Relaxed point defects in Si4TeSe7 (P2)

Each is one defect in a periodic cell, named by the atoms that it adds and removes. Nearby atoms may have rearranged, and its site needn't be the most stable one. Unless it was free, the lattice is the bulk crystal's, which may come from another functional.

Al in place of one Si atom (AlSe28Si15Te4, charge +1), relaxed in r2SCAN:
48
Lattice="0 11.8593 0 -12.0302 0 -0.1285 -5.9137 5.9296 9.2012" pbc="T T T"
Te -12.031 1.463 -0.097
Se -2.942 4.558 0.015
Te -6.109 7.417 -0.022
Si -4.439 5.905 1.141
Si -10.426 11.804 1.086
Si -4.431 11.829 1.126
Al -10.423 5.873 1.794
Se -11.752 10.292 2.203
Se -5.751 4.41 2.28
Se -3.11 7.393 2.275
Se -5.758 10.364 2.292
Se -9.089 13.262 2.261
Se -3.11 13.282 2.316
Se -11.858 4.225 2.505
Se -8.991 7.512 2.524
Si -4.431 2.918 3.43
Si -4.452 8.875 3.425
Si -10.435 2.768 3.504
Si -10.439 8.952 3.512
Se -2.924 4.28 4.481
Se -5.963 7.544 4.526
Se -8.973 4.164 4.602
Se -11.957 7.613 4.603
Se -2.975 10.204 4.571
Se -11.914 13.334 4.643
Se -5.936 13.445 4.557
Se -9.01 10.283 4.694
Si -13.401 14.863 5.486
Si -7.518 8.824 5.629
Si -13.593 8.853 5.626
Si -7.388 14.782 5.703
Se -14.833 13.453 6.552
Se -12.154 4.474 6.711
Se -14.907 7.319 6.687
Se -8.8 7.31 6.759
Se -6.169 10.262 6.763
Se -6.101 16.275 6.858
Se -12.393 10.306 6.968
Se -8.701 13.358 6.957
Si -13.631 12.011 7.814
Si -13.522 5.91 7.864
Si -7.446 11.736 7.93
Si -7.471 5.888 7.976
Se -15.615 11.008 8.768
Te -17.435 12.995 8.846
Te -11.941 7.406 9.113
Se -14.928 16.408 9.064
Se -8.925 16.405 9.141

Al in place of one Si atom (AlSe28Si15Te4, atomic moments summing to 0.6 μB), relaxed in r2SCAN:
48
Lattice="0 11.8593 0 -12.0302 0 -0.1285 -5.9137 5.9296 9.2012" pbc="T T T"
Te -12.009 1.477 -0.079
Te -6.023 7.412 -0.065
Te -6.098 1.444 -0.017
Si -10.468 5.904 1.107
Si -4.425 5.911 1.147
Si -10.391 11.804 1.1
Si -4.427 11.833 1.189
Se -11.817 4.477 2.187
Se -11.741 10.331 2.246
Se -5.744 4.416 2.281
Se -9.121 7.361 2.279
Se -5.742 10.342 2.333
Se -9.046 13.165 2.295
Se -3.109 13.305 2.342
Se -3.094 7.345 2.36
Al -10.438 2.94 3.397
Si -10.449 8.841 3.408
Si -4.448 2.939 3.464
Si -4.427 8.847 3.473
Se -11.973 7.529 4.516
Se -14.976 10.177 4.472
Se -12.065 13.417 4.498
Se -2.977 4.249 4.615
Se -8.898 4.327 4.565
Se -5.968 7.535 4.565
Se -8.975 10.178 4.55
Se -5.966 13.491 4.567
Si -13.485 8.853 5.61
Si -13.508 14.744 5.579
Si -7.469 8.867 5.675
Si -7.475 14.849 5.653
Se -12.194 4.411 6.709
Se -14.842 7.366 6.71
Se -8.818 13.323 6.743
Se -8.792 7.381 6.816
Se -12.199 10.352 6.774
Se -6.163 10.374 6.809
Se -14.871 13.3 6.76
Se -6.142 16.264 6.898
Si -13.544 5.854 7.851
Si -13.532 11.841 7.91
Si -7.515 11.861 7.916
Si -7.474 5.917 7.996
Se -14.983 16.374 9.011
Se -14.966 10.502 9.089
Se -8.911 10.518 9.14
Se -8.955 16.437 9.143
Te -5.927 13.37 9.177

Al in place of one Si atom (AlSe28Si15Te4, charge +3), loosely relaxed in r2SCAN:
48
Lattice="0 11.8593 0 -12.0302 0 -0.1285 -5.9137 5.9296 9.2012" pbc="T T T"
Te -5.985 7.403 -0.007
Se -2.978 4.59 0.165
Te -6.702 1.461 0.331
Si -10.46 11.534 0.771
Si -10.441 6.112 0.981
Si -4.419 5.95 1.301
Si -4.59 11.852 1.361
Se -11.76 4.52 1.919
Se -8.773 12.84 1.959
Se -3.197 1.503 2.308
Se -9.078 7.402 2.302
Se -11.703 10.461 2.317
Al -10.077 3.038 2.439
Se -5.753 4.498 2.515
Se -3.129 7.441 2.456
Se -5.864 10.349 2.477
Si -10.434 8.856 3.43
Si -4.426 2.972 3.576
Si -4.48 8.877 3.599
Se -14.766 4.239 4.402
Se -12.007 7.506 4.407
Se -14.984 10.215 4.553
Se -9.047 10.245 4.612
Se -11.143 13.916 4.582
Se -9.416 3.826 4.661
Se -6.067 7.601 4.668
Se -5.934 13.463 4.667
Si -13.195 14.887 5.542
Si -13.483 8.811 5.577
Si -7.549 8.954 5.777
Si -7.536 14.636 5.802
Se -14.381 13.108 6.34
Se -14.938 7.317 6.569
Se -6.438 4.554 6.687
Se -12.064 4.578 6.802
Se -8.98 7.518 6.89
Se -12.071 10.046 6.926
Se -6.189 10.375 6.942
Se -8.852 13.211 6.954
Si -13.746 5.789 7.728
Si -13.288 11.75 7.884
Si -7.72 5.977 7.979
Si -7.465 11.842 8.145
Se -15.061 16.094 8.733
Se -14.998 10.615 8.973
Te -5.883 7.315 9.114
Te -5.901 13.533 9.123
Se -9.236 16.53 9.135

Al in place of one Si atom (AlSe28Si15Te4, charge +2, atomic moments summing to 0.6 μB), loosely relaxed in r2SCAN:
48
Lattice="0 11.8593 0 -12.0302 0 -0.1285 -5.9137 5.9296 9.2012" pbc="T T T"
Te -6.003 7.421 0.004
Te -6.225 1.469 0.141
Se -2.99 4.57 0.112
Si -10.432 11.639 0.91
Si -10.451 6.088 0.968
Si -4.421 5.934 1.261
Si -4.459 11.808 1.299
Se -11.843 4.571 1.926
Se -8.924 13.013 2.006
Se -9.105 7.372 2.306
Se -11.75 10.386 2.279
Se -5.742 4.438 2.428
Se -5.801 10.344 2.414
Se -3.115 13.298 2.399
Se -3.121 7.396 2.45
Al -10.321 2.967 2.555
Si -10.453 8.856 3.415
Si -4.424 2.938 3.546
Si -4.47 8.862 3.572
Se -14.858 4.272 4.437
Se -11.999 7.524 4.461
Se -14.993 10.197 4.544
Se -6.041 7.563 4.638
Se -9.011 10.215 4.567
Se -6.002 13.442 4.574
Se -9.534 3.807 4.734
Se -11.297 13.903 4.693
Si -13.469 8.85 5.61
Si -13.301 14.931 5.608
Si -7.55 8.899 5.737
Si -7.577 14.617 5.742
Se -14.522 13.201 6.433
Se -6.422 4.522 6.585
Se -14.868 7.389 6.708
Se -12.105 4.574 6.831
Se -12.078 10.238 6.813
Se -8.957 7.446 6.861
Se -6.199 10.329 6.907
Se -8.845 13.163 6.914
Si -13.635 5.88 7.877
Si -13.353 11.816 7.875
Si -7.657 5.923 7.953
Si -7.45 11.813 8.109
Se -14.996 16.213 8.873
Se -14.991 10.62 8.964
Te -5.888 7.303 9.102
Te -5.886 13.516 9.063
Se -9.054 16.429 9.166

Al in place of one Si atom (AlSe56Si31Te8, charge -1), relaxed in r2SCAN:
96
Lattice="-11.9288 0 9.137 0.1014 11.8593 9.2655 -0.1014 11.8593 -9.2655" pbc="T T T"
Se -3.058 10.182 -4.701
Se -0.057 7.547 -4.634
Si -1.592 8.856 -3.538
Si -1.565 14.753 -3.527
Se -2.943 7.351 -2.481
Se -0.272 4.445 -2.382
Se -6.253 10.357 -2.433
Se -0.285 10.368 -2.413
Se -2.93 13.314 -2.379
Se -0.268 16.278 -2.398
Si -7.594 11.832 -1.302
Si -1.588 5.957 -1.239
Si -1.598 11.83 -1.241
Si -1.588 17.752 -1.246
Se -3.025 4.581 -0.072
Te -6.021 7.394 -0.05
Se -9.024 10.499 -0.101
Te 0 1.473 -0.002
Te -0.051 7.432 -0.025
Se -3.003 10.491 -0.019
Te -6.031 13.328 -0.04
Te 0.001 13.313 -0.008
Se -3 16.421 -0.024
Si -10.442 11.839 1.108
Si -4.421 5.897 1.165
Si -4.43 11.832 1.171
Si -4.433 17.76 1.165
Se -11.768 10.354 2.249
Se -3.102 1.442 2.317
Se -5.746 4.426 2.323
Se -9.128 7.37 2.279
Se -3.106 7.375 2.339
Se -5.752 10.367 2.338
Se -9.141 13.282 2.313
Se -3.107 13.297 2.346
Se -5.755 16.29 2.328
Se -3.114 19.231 2.338
Si -10.469 8.855 3.398
Si -10.523 14.771 3.401
Si -4.456 20.718 3.449
Si -4.445 2.911 3.451
Si -4.447 8.85 3.463
Si -4.449 14.785 3.46
Se -5.969 1.586 4.533
Se -8.964 4.229 4.534
Se -8.966 10.159 4.537
Se -8.988 16.077 4.525
Se -2.951 4.214 4.596
Se -5.961 7.535 4.566
Se -2.959 10.166 4.605
Se -11.953 13.415 4.586
Se -5.957 13.47 4.575
Se 0.046 13.475 4.631
Se -2.96 16.099 4.599
Se -5.966 19.418 4.573
Si -7.453 2.918 5.664
Si -7.486 8.831 5.684
Si -1.447 8.846 5.722
Si -7.491 14.784 5.664
Si -1.46 14.798 5.748
Si -7.479 20.741 5.678
Se -6.121 4.445 6.721
Se -8.801 1.438 6.78
Se -8.804 7.342 6.804
Se -6.178 10.359 6.796
Se -8.819 13.295 6.793
Se -2.804 13.299 6.848
Se -6.179 16.282 6.809
Se -8.81 19.237 6.79
Se -2.797 7.376 6.854
Se -0.159 10.361 6.868
Si -7.487 5.826 7.956
Si -7.501 11.824 7.96
Si -1.477 11.836 8.022
Si -7.495 17.765 7.959
Se -8.856 4.493 9.117
Te -11.926 19.245 9.125
Te -5.904 7.362 9.168
Se -8.919 10.489 9.166
Se -2.907 10.492 9.214
Te -5.905 13.319 9.184
Se -8.919 16.425 9.162
Al -10.324 5.887 10.379
Si -10.345 11.821 10.373
Si -4.325 11.826 10.423
Si -10.342 17.757 10.369
Se -9.023 13.308 11.525
Se -11.664 16.286 11.526
Se -11.721 4.365 11.571
Se -8.956 7.443 11.572
Se -5.659 10.349 11.559
Se -11.646 10.37 11.558
Si -10.293 8.862 12.661
Si -10.358 14.779 12.663
Se -11.851 7.557 13.754
Se -8.892 10.22 13.882
